Relaxed surfaces of In2O3 (Pnma)

Miller indices refer to the conventional cell with roughly a = 5.8 Å, b = 3.2 Å, c = 12.7 Å. A slab's termination, or an adsorbate's site, needn't be the most stable one. Unless it was free, the lattice is the bulk crystal's, which may come from another functional.

A (010) slab (48 In and 72 O atoms), relaxed in r2SCAN with the first 40 atoms held:
120
Lattice="5.7326 0 0 0 13.0826 0 0 0 31.7324" pbc="T T F"
O 2.97 1.207 13.495
In 1.159 2.438 13.495
In 4.026 4.104 13.495
O 0.104 5.335 13.495
In 4.361 7.242 13.495
O 2.179 7.417 13.495
O 3.729 9.464 13.495
O 0.863 10.16 13.495
O 5.046 12.207 13.495
In 1.494 12.382 13.495
In 4.238 0.7 15.076
O 0.687 0.876 15.076
O 4.87 2.923 15.076
O 2.004 3.619 15.076
O 3.553 5.666 15.076
In 1.372 5.841 15.076
O 5.629 7.748 15.076
In 1.707 8.979 15.076
In 4.573 10.645 15.076
O 2.763 11.876 15.076
O 2.97 1.207 16.657
In 1.159 2.438 16.657
In 4.026 4.104 16.657
O 0.104 5.335 16.657
In 4.361 7.242 16.657
O 2.179 7.417 16.657
O 3.729 9.464 16.657
O 0.863 10.16 16.657
O 5.046 12.207 16.657
In 1.494 12.382 16.657
In 4.238 0.7 18.238
O 0.687 0.876 18.238
O 4.87 2.923 18.238
O 2.004 3.619 18.238
O 3.553 5.666 18.238
In 1.372 5.841 18.238
O 5.629 7.748 18.238
In 1.707 8.979 18.238
In 4.573 10.645 18.238
O 2.763 11.876 18.238
O 3.874 2.419 6.643
O 1.008 4.122 6.643
O 1.506 0.796 6.73
O 4.373 5.746 6.73
In 0.149 2.29 7.039
In 3.015 4.251 7.039
In 3.66 7.656 7.157
In 0.793 11.968 7.157
O 1.753 6.999 7.446
O 4.62 12.625 7.446
O 2.903 9.491 7.607
O 0.037 10.133 7.607
In 3.248 0.91 8.057
In 0.381 5.632 8.057
O 5.122 7.573 8.645
O 2.256 12.051 8.645
In 1.21 8.784 8.762
In 4.076 10.839 8.762
O 5.316 2.497 9.067
O 2.45 4.045 9.067
O 2.766 1.289 10.055
O 5.633 5.252 10.055
O 2.059 7.407 10.34
O 4.925 12.217 10.34
In 1.129 2.573 10.396
In 3.995 3.968 10.396
In 4.17 7.347 10.456
O 3.652 9.515 10.528
O 0.786 10.109 10.528
In 1.303 12.277 10.456
In 4.133 0.681 11.742
In 1.267 5.86 11.742
O 0.648 0.883 11.864
O 3.514 5.659 11.864
O 5.63 7.671 11.885
O 2.763 11.953 11.885
O 4.768 2.86 11.96
O 1.902 3.681 11.96
In 1.842 9 11.952
In 4.708 10.623 11.952
O 2.969 1.13 19.847
In 1.024 2.459 19.781
In 3.89 4.082 19.781
O 0.103 5.412 19.847
O 3.831 9.402 19.773
O 0.965 10.222 19.773
O 2.219 7.424 19.868
O 5.085 12.2 19.868
In 4.465 7.223 19.991
In 1.599 12.401 19.991
O 4.947 2.974 21.204
O 2.08 3.567 21.204
In 4.429 0.806 21.277
In 1.563 5.735 21.277
In 1.738 9.114 21.336
In 4.604 10.51 21.336
O 0.807 0.866 21.392
O 3.674 5.675 21.392
O 0.1 7.83 21.678
O 2.966 11.793 21.678
O 3.283 9.038 22.665
O 0.416 10.586 22.665
In 1.657 2.243 22.971
In 4.523 4.298 22.971
O 3.477 1.031 23.088
O 0.61 5.51 23.088
In 5.351 7.451 23.675
In 2.485 12.173 23.675
O 5.696 2.95 24.125
O 2.83 3.592 24.125
O 1.113 0.458 24.287
O 3.979 6.084 24.287
In 4.939 1.115 24.575
In 2.073 5.427 24.575
In 2.717 8.832 24.693
In 5.584 10.792 24.693
O 1.36 7.337 25.002
O 4.226 12.287 25.002
O 4.725 8.961 25.089
O 1.858 10.663 25.089
